Relaxed point defects in NbPO5 (Pnma)

Each is one defect in a periodic cell, named by the atoms that it adds and removes. Nearby atoms may have rearranged, and its site needn't be the most stable one. Unless it was free, the lattice is the bulk crystal's, which may come from another functional.

One interstitial Nb atom (Nb17O80P16, charge +5), loosely relaxed in r2SCAN:
113
Lattice="10.6412 6.4098 0 10.6412 -6.4098 0 0 6.4098 -11.9642" pbc="T T T"
O 2.836 4.755 -11.96
O 8.178 4.799 -11.907
O 8.128 11.025 -11.851
O 10.139 1.68 -11.463
O 13.853 4.541 -11.493
O 15.517 8.103 -11.464
P 17.346 4.822 -11.394
O 10.228 8.047 -11.425
O 4.675 8.373 -11.447
P 12.097 11.165 -11.356
P 6.771 4.801 -11.349
P 12.264 4.723 -11.191
O 17.172 6.088 -10.56
O 1.281 6.015 -10.454
O 6.534 6.104 -10.515
O 6.56 3.648 -10.372
O 16.823 3.68 -10.424
O 12.072 6.022 -10.45
O 11.908 10.004 -10.386
Nb 11.658 1.484 -10.328
Nb 6.533 1.654 -10.297
Nb 6.752 8.009 -10.309
Nb 11.939 8.036 -10.321
O 12.303 3.57 -10.09
Nb 14.478 3.14 -10.003
O 13.524 1.64 -9.294
O 8.18 1.586 -9.24
O 13.505 8.038 -9.247
O 8.111 8.07 -9.15
O 15.897 1.869 -8.965
O 5.533 1.608 -8.71
O 10.834 1.557 -8.721
O 10.836 7.957 -8.731
O 14.55 3.685 -7.919
Nb 14.556 8.047 -7.666
Nb 9.13 1.597 -7.625
O 3.922 3.613 -7.579
O 9.231 -0.37 -7.466
Nb 14.59 1.469 -7.458
O 9.255 3.58 -7.538
O 19.987 3.584 -7.494
O 3.985 6.013 -7.475
O 9.266 6.045 -7.491
O 14.584 6.07 -7.549
Nb 9.396 8.025 -7.541
P 14.73 4.79 -6.743
P 9.439 -1.6 -6.574
P 4.157 4.722 -6.571
P 9.465 4.794 -6.632
O 7.542 1.642 -6.462
O 12.965 1.698 -6.465
O 12.924 8.079 -6.476
O 18.317 1.654 -6.41
O 15.865 1.647 -6.062
O 16.098 4.648 -6.11
O 10.482 1.613 -6.015
O 5.08 1.68 -5.957
O 5.565 4.745 -6.044
O 10.838 4.798 -6.004
O 10.807 -1.584 -5.923
O 10.499 8.008 -5.898
O 13.621 4.61 -5.734
O 8.323 -1.655 -5.536
O 3.091 4.773 -5.506
O 8.392 4.777 -5.532
P 6.469 1.621 -5.368
P 11.834 1.622 -5.363
P 17.269 1.612 -5.337
P 11.929 8.028 -5.334
O 6.639 0.345 -4.545
O 12.109 0.379 -4.535
O 17.335 0.355 -4.503
O 12.153 6.771 -4.499
Nb 6.687 -1.606 -4.361
O 1.44 2.828 -4.414
O 6.717 2.798 -4.422
O 12.024 2.817 -4.443
O 17.307 2.808 -4.41
Nb 6.824 4.767 -4.356
Nb 12.064 -1.598 -4.291
Nb 12.061 4.799 -4.334
O 5.113 4.86 -3.351
O 10.5 -1.558 -3.16
O 10.48 4.839 -3.199
O 15.788 4.848 -3.232
O 7.82 -1.587 -2.78
O 13.169 4.831 -2.806
O 13.089 -1.525 -2.697
O 7.782 4.795 -2.74
Nb 14.785 -1.567 -1.818
Nb 9.343 -1.621 -1.692
O 3.933 2.838 -1.684
Nb 9.388 4.776 -1.662
Nb 14.722 4.775 -1.666
O 9.382 -3.6 -1.565
O 14.693 2.808 -1.576
O 9.418 2.794 -1.548
O 9.398 0.339 -1.402
O 19.937 0.344 -1.423
O 4.037 0.389 -1.374
O 14.639 0.352 -1.427
P 3.699 1.693 -0.72
P 9.079 -4.777 -0.649
O 16.389 -1.607 -0.615
P 9.227 1.62 -0.596
P 14.481 1.637 -0.608
O 5.719 -1.64 -0.482
O 10.997 4.785 -0.43
O 11.311 -1.906 -0.342
O 18.343 1.72 -0.059
O 12.98 -4.645 -0.036
O 7.784 1.704 -0.02
O 13.066 1.686 -0.048

One interstitial Nb atom (Nb17O80P16, charge +4, atomic moments summing to 0.9 μB), loosely relaxed in r2SCAN:
113
Lattice="10.6412 6.4098 0 10.6412 -6.4098 0 0 6.4098 -11.9642" pbc="T T T"
O 2.851 4.759 -11.951
O 8.179 4.799 -11.901
O 8.146 11.046 -11.866
O 13.822 4.605 -11.58
O 15.536 8.092 -11.486
O 4.649 8.334 -11.457
O 10.187 1.708 -11.428
P 17.362 4.827 -11.421
O 10.231 8.063 -11.436
P 6.77 4.793 -11.35
P 12.109 11.167 -11.347
P 12.249 4.734 -11.238
O 17.175 6.08 -10.569
O 16.861 3.672 -10.472
O 12.044 6.027 -10.476
O 6.52 6.09 -10.512
O 6.562 3.639 -10.371
O 1.286 6.006 -10.442
O 11.929 9.996 -10.383
Nb 11.753 1.5 -10.307
Nb 6.539 1.648 -10.303
Nb 6.721 8 -10.308
Nb 11.939 8.027 -10.324
O 12.284 3.583 -10.162
Nb 14.578 3.265 -10.025
O 13.543 1.666 -9.262
O 8.177 1.584 -9.236
O 13.499 8.012 -9.23
O 8.109 8.052 -9.171
O 15.929 1.926 -8.957
O 5.525 1.586 -8.719
O 10.85 1.555 -8.718
O 10.828 7.953 -8.739
O 14.476 3.643 -7.763
Nb 14.56 8.028 -7.653
Nb 9.161 1.597 -7.642
O 3.918 3.596 -7.561
Nb 9.375 8.022 -7.56
O 9.231 -0.374 -7.476
Nb 14.528 1.496 -7.501
O 9.274 3.582 -7.54
O 19.986 3.584 -7.508
O 3.966 6.013 -7.482
O 9.259 6.042 -7.488
O 14.573 6.045 -7.526
P 14.72 4.779 -6.686
P 9.438 -1.602 -6.584
P 4.145 4.736 -6.579
P 9.468 4.793 -6.626
O 7.565 1.644 -6.464
O 12.928 8.063 -6.456
O 12.938 1.663 -6.431
O 18.307 1.661 -6.43
O 15.847 1.653 -6.089
O 16.102 4.671 -6.072
O 10.46 1.606 -5.988
O 5.105 1.659 -5.961
O 5.549 4.745 -6.038
O 10.843 4.807 -6
O 10.811 -1.58 -5.94
O 10.491 8.008 -5.915
O 13.641 4.678 -5.626
O 8.331 -1.663 -5.539
O 3.075 4.78 -5.51
O 8.392 4.768 -5.534
P 6.497 1.616 -5.371
P 17.235 1.617 -5.372
P 11.813 1.619 -5.338
P 11.91 8.026 -5.334
O 6.674 0.346 -4.536
O 12.074 0.383 -4.493
O 17.322 0.356 -4.535
O 12.116 6.783 -4.474
O 1.418 2.832 -4.421
O 6.727 2.802 -4.428
O 12.004 2.824 -4.43
O 17.304 2.803 -4.427
Nb 6.813 4.777 -4.354
Nb 6.696 -1.613 -4.35
Nb 12.054 -1.596 -4.299
Nb 12.061 4.809 -4.317
O 5.113 4.835 -3.341
O 10.485 -1.566 -3.174
O 10.465 4.849 -3.199
O 15.787 4.843 -3.236
O 7.824 -1.603 -2.767
O 13.146 4.831 -2.774
O 13.081 -1.526 -2.707
O 7.788 4.828 -2.745
Nb 14.763 -1.589 -1.811
Nb 9.359 -1.622 -1.68
O 3.908 2.828 -1.672
Nb 9.396 4.789 -1.656
Nb 14.722 4.784 -1.666
O 9.406 2.8 -1.554
O 14.692 2.806 -1.584
O 9.401 -3.597 -1.542
O 9.395 0.344 -1.406
O 14.638 0.347 -1.445
O 4.074 0.381 -1.409
O 19.987 0.352 -1.388
P 3.684 1.661 -0.713
P 9.135 -4.77 -0.604
O 16.4 -1.595 -0.635
P 9.218 1.626 -0.598
P 14.488 1.629 -0.623
O 5.725 -1.663 -0.486
O 11.28 -1.861 -0.387
O 11.013 4.766 -0.429
O 12.927 -4.762 -0.123
O 7.78 1.698 -0.022
O 13.081 1.681 -0.043
O 18.387 1.711 -0.028

One interstitial P atom (Nb16O80P17, charge +5), loosely relaxed in r2SCAN:
113
Lattice="10.6412 6.4098 0 10.6412 -6.4098 0 0 6.4098 -11.9642" pbc="T T T"
O 13.505 4.655 -11.912
O 4.648 8.125 -11.554
O 7.834 10.636 -11.642
O 10.27 7.95 -11.507
O 10.059 1.477 -11.444
P 6.829 4.7 -11.362
P 12.082 4.846 -11.41
O 15.524 7.883 -11.419
P 17.131 4.759 -11.315
P 12.073 11.279 -11.305
O 6.499 3.523 -10.463
O 11.647 3.647 -10.538
O 12 6.088 -10.518
Nb 11.645 1.692 -10.431
O 17.123 5.925 -10.356
O 1.406 6.149 -10.43
Nb 7.08 7.758 -10.368
O 11.89 10.061 -10.382
O 16.328 3.527 -10.327
O 6.891 5.903 -10.307
Nb 17.173 7.955 -10.262
Nb 11.98 8.071 -10.315
P 15.189 2.431 -10.18
O 13.803 2.429 -9.59
O 8.213 1.587 -9.261
O 5.318 7.941 -9.176
O 13.523 8.05 -9.214
O 8.292 8.11 -9.155
O 5.561 1.593 -8.673
O 10.942 1.65 -8.737
O 10.887 8.012 -8.684
Nb 9.203 1.638 -7.666
O 14.561 6.02 -7.558
Nb 14.583 8.025 -7.622
O 9.248 -0.341 -7.509
O 3.959 3.608 -7.514
O 9.274 3.614 -7.5
O 19.959 3.595 -7.47
O 3.919 6.086 -7.548
Nb 14.584 1.614 -7.376
O 14.737 3.562 -7.417
O 9.325 6.073 -7.431
Nb 9.51 8.039 -7.438
P 9.432 -1.558 -6.599
P 4.136 4.83 -6.618
P 9.446 4.813 -6.556
P 14.802 4.876 -6.582
O 7.615 1.65 -6.46
O 12.964 1.646 -6.416
O 7.708 8.046 -6.404
O 12.976 7.981 -6.405
O 15.905 1.513 -6.063
O 10.842 -1.552 -6.014
O 5.151 1.562 -5.966
O 10.488 1.638 -6.016
O 5.518 4.91 -6.022
O 16.171 4.949 -5.961
O 10.822 4.809 -5.91
O 10.564 8.045 -5.809
O 13.684 -1.533 -5.56
O 8.373 -1.583 -5.512
O 8.351 4.813 -5.5
O 13.69 4.808 -5.541
P 6.544 1.621 -5.368
P 11.811 1.629 -5.321
P 17.316 1.616 -5.314
P 12.005 8.017 -5.247
O 12.027 0.405 -4.463
O 6.67 2.863 -4.484
O 17.278 2.871 -4.481
Nb 12.034 -1.587 -4.387
O 6.791 0.433 -4.436
O 17.406 0.413 -4.407
O 1.566 2.845 -4.397
O 12.049 2.836 -4.441
O 12.147 6.797 -4.351
Nb 6.749 -1.529 -4.287
Nb 6.734 4.808 -4.284
Nb 12.11 4.815 -4.302
O 10.414 -1.723 -3.329
O 15.719 -1.519 -3.276
O 10.469 4.839 -3.155
O 15.793 4.878 -3.183
O 7.792 -1.635 -2.728
O 12.986 -1.477 -2.74
O 7.747 4.726 -2.691
O 13.143 4.714 -2.745
Nb 14.594 -1.503 -1.778
Nb 9.439 -1.694 -1.737
O 3.942 2.861 -1.719
Nb 9.399 4.739 -1.686
O 9.417 0.315 -1.61
O 3.938 0.407 -1.573
O 9.453 2.769 -1.565
Nb 14.727 4.797 -1.64
O 9.405 -3.682 -1.521
O 19.799 0.274 -1.452
O 14.575 0.439 -1.526
O 14.882 2.858 -1.43
P 3.571 1.677 -0.884
P 9.326 1.523 -0.716
P 9.023 -4.862 -0.642
O 11.079 -1.495 -0.589
P 14.518 1.637 -0.579
O 16.188 -1.532 -0.497
O 5.707 -1.394 -0.36
O 10.897 4.901 -0.319
O 12.873 -4.686 -0.217
O 7.848 1.489 -0.132
O 18.283 1.63 -0.053
O 8.199 -1.758 -0.01
O 2.78 -1.611 -0.033
O 13.108 1.778 -0.029

O in place of one Nb atom (Nb15O81P16, charge +1, atomic moments summing to 3.4 μB), loosely relaxed in r2SCAN:
112
Lattice="10.6412 6.4098 0 10.6412 -6.4098 0 0 6.4098 -11.9642" pbc="T T T"
O 8.17 11.177 -11.955
O 13.474 4.699 -11.903
O 8.189 4.789 -11.93
O 7.788 8.001 -11.949
O 10.276 8.087 -11.577
O 4.883 7.965 -11.517
O 15.609 7.997 -11.509
P 12.135 11.258 -11.495
P 6.786 4.779 -11.355
P 17.419 4.782 -11.356
P 12.07 4.916 -11.395
O 10.199 1.531 -11.34
O 1.36 6.228 -10.872
O 6.563 6.01 -10.465
O 17.258 6.016 -10.453
O 11.968 6.153 -10.516
O 6.604 3.564 -10.431
O 17.204 3.561 -10.45
O 11.889 10.149 -10.433
Nb 6.575 1.583 -10.294
O 11.602 3.884 -10.311
Nb 6.511 7.99 -10.324
Nb 11.885 8.176 -10.335
O 11.926 1.667 -9.359
O 8.274 1.595 -9.221
O 13.265 1.632 -9.17
O 8.059 7.987 -9.167
O 13.478 8.094 -9.223
O 15.951 1.587 -8.81
O 10.79 8.069 -8.805
O 5.542 1.587 -8.73
O 11.256 1.557 -8.224
Nb 9.222 8.002 -7.668
Nb 14.535 8.023 -7.668
Nb 9.185 1.598 -7.613
O 9.282 -0.379 -7.527
Nb 14.532 1.608 -7.536
O 3.925 3.591 -7.498
O 9.254 3.57 -7.503
O 14.543 3.587 -7.487
O 19.878 3.577 -7.516
O 3.894 6.04 -7.468
O 9.288 6.022 -7.535
O 14.562 6.04 -7.517
P 9.46 -1.61 -6.621
P 4.097 4.805 -6.578
P 9.451 4.81 -6.606
P 14.749 4.824 -6.599
O 7.599 1.588 -6.47
O 12.926 8.006 -6.451
O 7.606 7.965 -6.439
O 12.968 1.605 -6.286
O 10.853 -1.614 -6.029
O 5.144 1.614 -5.975
O 15.789 1.623 -5.977
O 5.498 4.818 -5.999
O 10.842 4.785 -6.015
O 16.156 4.818 -6.029
O 10.462 8.007 -6.005
O 10.444 1.597 -5.911
O 8.386 -1.581 -5.539
O 13.68 -1.617 -5.488
O 8.362 4.835 -5.542
O 13.69 4.826 -5.509
P 6.522 1.607 -5.363
P 17.188 1.598 -5.358
P 11.842 8.005 -5.378
P 11.818 1.596 -5.272
O 6.728 0.389 -4.468
O 1.378 2.812 -4.469
O 6.752 2.829 -4.48
O 17.379 2.827 -4.48
O 12.017 6.788 -4.47
O 11.986 0.363 -4.383
O 17.312 0.387 -4.442
O 11.991 2.822 -4.377
Nb 6.752 -1.598 -4.343
Nb 12.027 -1.625 -4.298
Nb 6.717 4.813 -4.314
Nb 12.047 4.812 -4.3
O 10.409 -1.648 -3.264
O 10.411 4.833 -3.273
O 15.771 4.786 -3.307
O 5.119 4.766 -3.223
O 7.774 -1.631 -2.754
O 13.118 4.791 -2.757
O 7.774 4.87 -2.758
O 13.087 -1.635 -2.726
Nb 9.37 -1.621 -1.679
Nb 14.691 -1.643 -1.664
Nb 14.753 4.746 -1.717
Nb 9.388 4.77 -1.688
O 9.268 2.797 -1.603
O 14.786 2.755 -1.601
O 9.444 -3.596 -1.452
O 4.086 0.311 -1.535
O 14.63 0.326 -1.468
O 9.321 0.365 -1.53
O 4.014 2.77 -1.538
O 20.11 0.356 -1.444
P 3.827 1.533 -0.651
P 9.22 -4.832 -0.565
O 11.081 -1.477 -0.575
P 9.155 1.603 -0.649
P 14.532 1.603 -0.629
O 11.076 4.634 -0.613
O 5.74 -1.667 -0.494
O 16.341 -1.621 -0.468
O 13.014 -4.824 -0.161
O 13.544 4.656 -0.064
O 18.44 1.612 -0.026
O 13.147 1.719 -0.018

O in place of one Nb atom (Nb15O81P16, charge +3), loosely relaxed in r2SCAN:
112
Lattice="10.6412 6.4098 0 10.6412 -6.4098 0 0 6.4098 -11.9642" pbc="T T T"
O 2.302 7.205 -11.955
O 7.806 8.221 -11.962
O 13.189 7.966 -11.924
O 13.169 4.398 -11.844
O 8.14 1.897 -11.747
O 10.777 2.389 -11.63
O 15.693 8.026 -11.583
O 10.301 8.145 -11.621
P 11.767 4.852 -11.543
P 12.351 11.147 -11.487
P 6.829 4.767 -11.444
O 4.761 7.939 -11.375
P 17.363 4.776 -11.322
O 10.784 3.674 -10.878
O 2.143 6.202 -10.84
O 6.504 6.062 -10.691
O 11.716 5.959 -10.488
O 17.194 6.078 -10.522
O 6.678 3.637 -10.41
Nb 11.878 8.038 -10.363
O 12.029 10.152 -10.374
Nb 6.615 1.649 -10.293
O 17.295 3.597 -10.329
Nb 6.582 8.011 -10.34
O 11.903 1.945 -9.291
O 13.188 1.958 -9.276
O 8.027 7.86 -9.156
O 13.432 8.002 -9.219
O 8.259 1.56 -9.14
O 15.962 1.572 -8.803
O 5.537 1.654 -8.772
O 10.752 8.036 -8.846
O 11.322 1.209 -8.413
Nb 14.534 8.094 -7.683
O 9.309 -0.432 -7.589
O 14.601 3.636 -7.598
O 3.985 3.665 -7.578
Nb 9.244 7.916 -7.643
Nb 9.063 1.544 -7.489
Nb 14.689 1.647 -7.458
O 19.81 3.498 -7.47
O 9.301 5.948 -7.521
O 14.536 6.113 -7.484
O 9.222 3.501 -7.404
O 3.909 6.106 -7.346
P 9.463 -1.647 -6.653
P 14.725 4.844 -6.651
P 4.112 4.797 -6.547
P 9.39 4.772 -6.53
O 12.938 8.167 -6.46
O 7.536 1.499 -6.372
O 12.964 1.799 -6.406
O 7.611 7.773 -6.421
O 10.86 -1.678 -6.08
O 16.149 4.823 -6.098
O 10.507 1.532 -6.015
O 5.094 1.753 -5.962
O 10.488 7.938 -6.034
O 15.834 1.743 -5.921
O 5.472 4.809 -5.886
O 10.765 4.761 -5.906
O 8.388 -1.492 -5.572
O 13.671 4.747 -5.566
O 3.011 4.669 -5.511
O 8.273 4.845 -5.504
P 11.865 8.025 -5.385
P 6.427 1.633 -5.28
P 11.877 1.626 -5.343
P 17.253 1.566 -5.309
Nb 6.728 -1.599 -4.458
O 12.142 0.361 -4.531
O 17.574 2.818 -4.52
O 12.136 6.785 -4.539
O 6.519 0.386 -4.423
O 17.185 0.386 -4.355
O 1.267 2.806 -4.426
O 6.775 2.824 -4.399
O 11.933 2.816 -4.386
Nb 12.016 -1.625 -4.339
Nb 12.064 4.818 -4.287
Nb 6.686 4.81 -4.167
O 10.356 -1.412 -3.404
O 15.758 4.518 -3.439
O 10.508 5.036 -3.125
O 5.137 4.526 -3.022
O 7.664 -1.44 -2.819
O 13.197 4.754 -2.801
O 13.078 -1.725 -2.735
O 7.868 5.096 -2.724
Nb 9.275 -1.329 -1.845
Nb 14.856 4.476 -1.805
O 9.211 0.64 -1.658
O 14.743 2.48 -1.731
O 9.388 -3.343 -1.646
Nb 9.458 5.063 -1.58
Nb 14.556 -1.923 -1.546
O 9.384 3.076 -1.529
O 4.27 0.065 -1.423
O 3.586 2.456 -1.372
O 14.616 0.051 -1.292
O 20.405 0.652 -1.158
O 11.027 -1.152 -0.828
P 9.169 1.821 -0.685
P 9.417 -4.404 -0.563
O 5.83 -1.934 -0.6
P 14.558 1.425 -0.628
P 3.814 1.201 -0.53
O 11.15 4.924 -0.411
O 16.206 -1.87 -0.331
O 13.618 4.316 -0.207
O 8.232 -1.515 -0.045
O 8.081 4.879 -0.035

O in place of one Nb atom (Nb15O81P16, charge -1), loosely relaxed in r2SCAN:
112
Lattice="10.6412 6.4098 0 10.6412 -6.4098 0 0 6.4098 -11.9642" pbc="T T T"
O 8.158 4.816 -11.923
O 8.155 11.197 -11.923
O 4.957 8.008 -11.586
O 15.538 8.008 -11.487
O 10.142 1.593 -11.435
O 10.184 7.986 -11.45
P 12.091 4.694 -11.275
P 6.765 4.805 -11.334
P 17.403 4.811 -11.334
P 12.088 11.327 -11.272
O 11.965 6.096 -10.615
O 11.927 9.921 -10.627
O 6.579 3.593 -10.409
O 17.198 3.589 -10.431
O 6.571 6.031 -10.433
O 17.232 6.026 -10.412
Nb 6.516 8.014 -10.398
Nb 11.892 8.01 -10.369
Nb 17.186 8.014 -10.374
O 11.889 3.75 -10.147
O 1.27 5.854 -10.134
O 12.04 1.601 -9.56
O 13.332 1.604 -9.298
O 8.239 1.604 -9.249
O 8.068 8.013 -9.201
O 13.497 8.02 -9.241
O 15.961 1.606 -8.833
O 10.819 8.008 -8.766
O 5.545 1.605 -8.735
O 11.313 1.606 -8.483
Nb 9.165 1.6 -7.674
Nb 9.24 8.011 -7.722
Nb 14.561 8.016 -7.702
O 9.284 -0.365 -7.538
Nb 14.597 1.605 -7.536
O 3.92 3.595 -7.52
O 9.272 3.566 -7.531
O 14.562 3.577 -7.487
O 19.889 3.593 -7.544
O 3.935 6.043 -7.486
O 9.257 6.017 -7.547
O 14.568 6.027 -7.52
P 9.432 -1.606 -6.624
P 4.109 4.798 -6.591
P 9.431 4.809 -6.622
P 14.747 4.821 -6.592
O 7.608 1.594 -6.492
O 12.927 8.01 -6.464
O 7.618 8.003 -6.446
O 12.988 1.599 -6.34
O 10.819 -1.608 -6.014
O 5.151 1.606 -5.99
O 10.493 1.607 -6.037
O 15.815 1.607 -5.972
O 5.499 4.805 -6
O 10.818 4.805 -6.013
O 16.137 4.804 -6.002
O 10.453 8.016 -6
O 8.346 -1.584 -5.567
O 8.345 4.8 -5.566
O 13.665 -1.601 -5.526
O 13.662 4.818 -5.526
P 6.53 1.6 -5.38
P 11.841 8.013 -5.399
P 11.834 1.602 -5.335
P 17.226 1.601 -5.348
O 6.741 0.385 -4.488
O 1.385 2.819 -4.482
O 6.752 2.814 -4.491
O 12.017 6.796 -4.482
O 11.973 0.378 -4.433
O 17.361 0.382 -4.446
O 11.984 2.824 -4.431
O 17.375 2.821 -4.45
Nb 6.728 -1.599 -4.266
Nb 12.02 -1.616 -4.303
Nb 6.731 4.799 -4.26
Nb 12.019 4.82 -4.301
O 10.442 -1.635 -3.22
O 5.129 4.811 -3.236
O 10.444 4.84 -3.217
O 15.771 4.796 -3.236
O 7.805 -1.572 -2.754
O 13.109 -1.604 -2.767
O 7.807 4.767 -2.753
O 13.11 4.806 -2.767
Nb 9.425 -1.658 -1.607
Nb 14.682 -1.644 -1.645
O 4.147 0.379 -1.599
O 4.155 2.818 -1.602
Nb 14.682 4.842 -1.643
Nb 9.423 4.863 -1.605
O 9.258 -3.593 -1.528
O 9.381 0.366 -1.506
O 14.713 0.368 -1.533
O 19.88 0.39 -1.532
O 9.408 2.841 -1.485
O 14.726 2.83 -1.537
P 3.813 1.6 -0.687
P 14.501 1.601 -0.662
P 9.179 1.598 -0.623
P 9.159 -4.808 -0.544
O 11.015 -1.732 -0.428
O 5.698 -1.626 -0.447
O 16.336 -1.572 -0.447
O 11.011 4.966 -0.423
O 13.094 -4.807 -0.164
O 7.76 1.609 -0.053
O 13.106 1.609 -0.093
O 18.319 1.612 -0.051
O 13.461 -1.727 -0.016
O 2.816 -1.501 -0.015

O in place of one Nb atom (Nb15O81P16, charge -3), loosely relaxed in r2SCAN:
112
Lattice="10.6412 6.4098 0 10.6412 -6.4098 0 0 6.4098 -11.9642" pbc="T T T"
O 8.188 4.823 -11.915
O 8.186 11.197 -11.911
O 4.944 8.011 -11.564
O 10.139 1.566 -11.454
O 10.153 7.946 -11.454
O 15.58 8.011 -11.48
P 12.11 4.722 -11.321
P 6.792 4.807 -11.332
P 17.431 4.811 -11.331
P 12.111 11.289 -11.324
O 11.974 6.135 -10.676
O 11.894 9.857 -10.747
O 6.608 3.6 -10.406
O 17.211 3.594 -10.427
O 6.579 6.031 -10.436
O 17.254 6.025 -10.414
Nb 6.491 8.016 -10.351
Nb 11.894 8.002 -10.383
Nb 6.619 1.607 -10.326
O 11.942 3.768 -10.25
O 1.365 5.781 -10.2
O 11.915 1.568 -9.485
O 8.244 1.605 -9.246
O 8.094 8.015 -9.219
O 13.489 8.036 -9.232
O 13.218 1.604 -9.036
O 15.995 1.609 -8.816
O 10.81 8.016 -8.77
O 5.532 1.609 -8.739
O 11.057 1.646 -8.405
Nb 9.301 1.612 -7.684
Nb 9.238 8.017 -7.72
Nb 14.567 8.02 -7.696
Nb 14.488 1.609 -7.627
O 9.249 -0.383 -7.512
O 3.918 3.589 -7.51
O 9.207 3.601 -7.492
O 14.548 3.603 -7.501
O 19.89 3.589 -7.527
O 3.924 6.024 -7.499
O 9.266 6.035 -7.527
O 14.566 6.039 -7.516
P 9.439 -1.601 -6.614
P 4.12 4.808 -6.598
P 9.434 4.82 -6.604
P 14.756 4.82 -6.602
O 7.613 1.586 -6.501
O 7.581 8.001 -6.471
O 12.914 8.009 -6.468
O 12.922 1.601 -6.328
O 10.838 -1.6 -6.02
O 5.154 1.608 -5.982
O 15.757 1.608 -5.977
O 5.515 4.79 -6.015
O 10.836 4.796 -6.018
O 16.151 4.826 -6.019
O 10.444 8.023 -5.984
O 10.419 1.613 -5.875
O 8.38 -1.622 -5.523
O 13.686 -1.595 -5.516
O 13.681 4.823 -5.521
O 8.383 4.867 -5.508
P 6.558 1.6 -5.409
P 17.162 1.6 -5.386
P 11.837 8.015 -5.397
P 11.813 1.606 -5.285
O 6.74 0.385 -4.489
O 17.333 0.384 -4.468
O 1.394 2.82 -4.482
O 6.762 2.819 -4.5
O 17.353 2.819 -4.478
O 12.018 6.8 -4.479
O 11.998 0.379 -4.386
O 12.011 2.828 -4.382
Nb 6.738 -1.601 -4.287
Nb 12.042 -1.614 -4.307
Nb 6.738 4.804 -4.281
Nb 12.04 4.823 -4.306
O 5.13 4.814 -3.262
O 15.771 4.782 -3.266
O 10.443 -1.641 -3.242
O 10.445 4.841 -3.236
O 7.793 -1.583 -2.753
O 13.124 -1.618 -2.773
O 13.126 4.823 -2.777
O 7.795 4.761 -2.746
Nb 14.718 -1.641 -1.653
Nb 14.721 4.829 -1.656
Nb 9.431 -1.655 -1.63
O 4.202 0.37 -1.601
O 19.869 0.387 -1.555
O 4.198 2.817 -1.606
Nb 9.431 4.863 -1.624
O 9.269 -3.592 -1.533
O 9.347 0.372 -1.53
O 14.786 0.37 -1.547
O 9.401 2.836 -1.48
O 14.784 2.819 -1.549
P 3.836 1.595 -0.702
P 14.56 1.595 -0.655
P 9.155 -4.815 -0.558
P 9.149 1.591 -0.623
O 11.035 -1.685 -0.493
O 5.735 -1.627 -0.457
O 16.375 -1.582 -0.457
O 11.035 4.97 -0.488
O 2.465 1.592 -0.22
O 13.488 -1.661 -0.077
O 2.844 -1.58 -0.084
O 7.73 1.612 -0.064
O 13.155 1.591 -0.113
O 18.315 1.615 -0.066

O in place of one Nb atom (Nb15O81P16, charge -5), loosely relaxed in r2SCAN:
112
Lattice="10.6412 6.4098 0 10.6412 -6.4098 0 0 6.4098 -11.9642" pbc="T T T"
O 8.202 4.818 -11.907
O 8.202 11.197 -11.906
O 9.943 1.589 -11.516
O 4.924 8.011 -11.507
O 10.102 7.987 -11.383
O 15.474 8.01 -11.441
P 12.13 4.704 -11.281
P 6.802 4.81 -11.33
P 17.442 4.806 -11.33
P 12.127 11.318 -11.285
O 11.899 6.14 -10.72
O 11.851 9.888 -10.729
O 6.604 3.604 -10.418
O 17.222 3.595 -10.426
O 6.592 6.024 -10.429
O 17.256 6.015 -10.42
Nb 11.874 8.013 -10.36
Nb 6.619 1.604 -10.339
Nb 6.5 8.014 -10.29
O 1.519 5.805 -10.152
O 12.125 3.805 -10.149
O 11.569 1.595 -9.547
O 13.854 1.605 -9.316
O 8.217 8.01 -9.279
O 8.073 1.607 -9.225
O 13.457 8.026 -9.238
O 5.46 1.604 -8.75
O 10.668 1.604 -8.681
O 5.67 8.014 -8.662
O 10.848 8.009 -8.72
Nb 14.489 1.604 -7.726
Nb 9.231 8.012 -7.715
Nb 14.564 8.015 -7.694
Nb 9.219 1.602 -7.593
O 9.228 -0.422 -7.489
O 3.948 3.583 -7.497
O 9.21 3.626 -7.481
O 14.582 3.609 -7.506
O 19.877 3.574 -7.498
O 3.953 6.01 -7.504
O 9.249 6.04 -7.492
O 14.595 6.037 -7.498
P 9.428 -1.615 -6.592
P 4.152 4.812 -6.601
P 9.429 4.817 -6.587
P 14.79 4.806 -6.603
O 7.461 1.591 -6.453
O 12.794 1.6 -6.521
O 12.87 8.009 -6.479
O 7.609 8.008 -6.442
O 10.831 -1.627 -5.997
O 5.542 4.799 -6
O 10.834 4.816 -5.998
O 16.18 4.809 -6.003
O 5.024 1.607 -5.89
O 15.795 1.606 -5.866
O 10.416 8.019 -5.927
O 10.368 1.607 -5.818
O 8.39 -1.627 -5.479
O 3.068 4.799 -5.521
O 8.397 4.841 -5.471
O 13.707 4.823 -5.522
P 6.446 1.6 -5.352
P 11.814 1.602 -5.369
P 11.824 8.012 -5.387
P 17.194 1.601 -5.338
O 12.061 0.379 -4.467
O 1.403 2.814 -4.465
O 12.071 2.82 -4.463
O 12.032 6.797 -4.466
O 6.647 0.384 -4.431
O 17.437 0.383 -4.419
O 6.66 2.817 -4.435
O 17.445 2.818 -4.421
Nb 6.751 -1.603 -4.257
Nb 12.071 -1.613 -4.318
Nb 6.753 4.804 -4.256
Nb 12.07 4.815 -4.317
O 15.776 -1.529 -3.251
O 15.775 4.729 -3.253
O 10.482 -1.609 -3.214
O 10.482 4.811 -3.212
O 13.149 -1.633 -2.789
O 13.152 4.836 -2.792
O 7.815 -1.495 -2.728
O 7.816 4.687 -2.726
O 9.167 -3.591 -1.63
Nb 9.45 -1.655 -1.618
Nb 4.093 -1.586 -1.641
Nb 14.732 -1.625 -1.641
O 4.237 0.371 -1.57
O 19.786 0.381 -1.634
O 4.248 2.826 -1.577
Nb 9.45 4.858 -1.616
O 9.444 0.369 -1.478
O 14.745 0.383 -1.54
O 9.468 2.836 -1.458
O 14.762 2.817 -1.546
P 8.997 -4.81 -0.653
P 3.853 1.603 -0.674
P 9.153 1.598 -0.597
P 14.503 1.604 -0.637
O 5.756 -1.624 -0.467
O 16.397 -1.575 -0.467
O 11.028 -1.827 -0.427
O 11.027 5.058 -0.428
O 2.448 1.608 -0.295
O 13.072 1.617 -0.156
O 18.141 1.611 -0.233
O 2.826 -1.616 -0.105
O 13.474 -1.62 -0.098
O 7.714 1.609 -0.13
